Relaxed surfaces of PuPd2Si2 (I4/mmm)

Miller indices refer to the conventional cell with roughly a = 4.2 Å, c = 9.9 Å. A slab's termination, or an adsorbate's site, needn't be the most stable one. Unless it was free, the lattice is the bulk crystal's, which may come from another functional.

A (101) slab (8 Pd, 4 Pu and 8 Si atoms, net moment 0.8 μB), relaxed in RPBE:
20
Lattice="-2.0799 5.5418 0 -8.3197 0 0 0 0 22.9658" pbc="T T F"
Pu -4.141 1.478 7.841
Pd -8.319 4.635 8.792
Pd -4.153 4.609 8.754
Si -6.245 3.433 8.984
Si -2.066 3.401 9.05
Si -2.055 1.234 10.016
Si -6.254 1.263 9.985
Pd -6.228 5.521 10.518
Pd -2.079 5.539 10.489
Pu -8.309 3.115 11.451
Pu -4.171 3.132 11.515
Pd -6.251 0.725 12.448
Pd -2.081 0.707 12.477
Si -2.105 5.012 12.95
Si -6.225 4.983 12.981
Si -2.094 2.845 13.915
Si -6.234 2.813 13.982
Pd -8.326 1.637 14.212
Pd -4.16 1.611 14.174
Pu -8.339 4.768 15.125

A (101) slab with H added as an adsorbate (1 H, 8 Pd, 4 Pu and 8 Si atoms, net moment 0.3 μB), relaxed in RPBE with the first 11 atoms held:
21
Lattice="-2.0799 5.5418 0 -8.3197 0 0 0 0 22.9658" pbc="T T F"
Pu -4.141 1.478 6.591
Pd -8.319 4.635 7.542
Pd -4.153 4.609 7.504
Si -6.245 3.433 7.734
Si -2.066 3.401 7.8
Si -6.254 1.263 8.735
Si -2.055 1.234 8.766
Pd -2.079 5.539 9.239
Pd -6.228 5.521 9.268
Pu -8.309 3.115 10.201
Pu -4.171 3.132 10.265
Pd -6.248 0.709 11.198
Pd -2.082 0.696 11.217
Si -6.236 4.997 11.739
Si -2.095 5.024 11.703
Si -2.096 2.852 12.628
Si -6.236 2.82 12.681
Pd -4.162 1.631 12.901
Pd -8.329 1.662 12.926
Pu -8.34 4.77 14.061
H -8.387 4.895 16.107

A (101) slab with CO added as an adsorbate (1 C, 1 O, 8 Pd, 4 Pu and 8 Si atoms, net moment 0.8 μB), relaxed in RPBE with the first 11 atoms held:
22
Lattice="-2.0799 5.5418 0 -8.3197 0 0 0 0 22.9658" pbc="T T F"
Pu -4.141 1.478 6.591
Pd -8.319 4.635 7.542
Pd -4.153 4.609 7.504
Si -6.245 3.433 7.734
Si -2.066 3.401 7.8
Si -6.254 1.263 8.735
Si -2.055 1.234 8.766
Pd -2.079 5.539 9.239
Pd -6.228 5.521 9.268
Pu -8.309 3.115 10.201
Pu -4.171 3.132 10.265
Pd -6.278 0.731 11.189
Pd -2.049 0.702 11.221
Si -6.235 5.009 11.73
Si -2.086 4.985 11.683
Si -6.241 2.823 12.619
Si -2.057 2.81 12.612
Pd -4.163 1.625 12.893
Pd -8.305 1.564 13.157
Pu -8.367 4.731 13.942
C -8.006 1.038 15.078
O -8.209 1.393 16.184

A (101) slab with CO added as an adsorbate (1 C, 1 O, 8 Pd, 4 Pu and 8 Si atoms, net moment 0.4 μB), relaxed in RPBE with the first 11 atoms held:
22
Lattice="-2.0799 5.5418 0 -8.3197 0 0 0 0 22.9658" pbc="T T F"
Pu -4.141 1.478 6.591
Pd -8.319 4.635 7.542
Pd -4.153 4.609 7.504
Si -6.245 3.433 7.734
Si -2.066 3.401 7.8
Si -6.254 1.263 8.735
Si -2.055 1.234 8.766
Pd -2.079 5.539 9.239
Pd -6.228 5.521 9.268
Pu -8.309 3.115 10.201
Pu -4.171 3.132 10.265
Pd -6.258 0.747 11.21
Pd -2.083 0.675 11.181
Si -6.265 4.974 11.715
Si -2.087 5.031 11.687
Si -2.124 2.869 12.596
Si -6.175 2.747 12.779
Pd -4.108 1.56 12.908
Pd -8.459 1.609 12.995
Pu -8.316 4.769 13.997
C -7.12 2.441 14.403
O -7.509 3.087 15.437
